Relaxed crystal structures

RuO2 (I-42d), relaxed in r2SCAN:
{"group": "I-42d", "cell": {"a": 4.358, "c": 9.635}, "sites": [["Ru", "4a", 0, 0, 0], ["O", "8d", 0.2067, 0.25, 0.125]]}
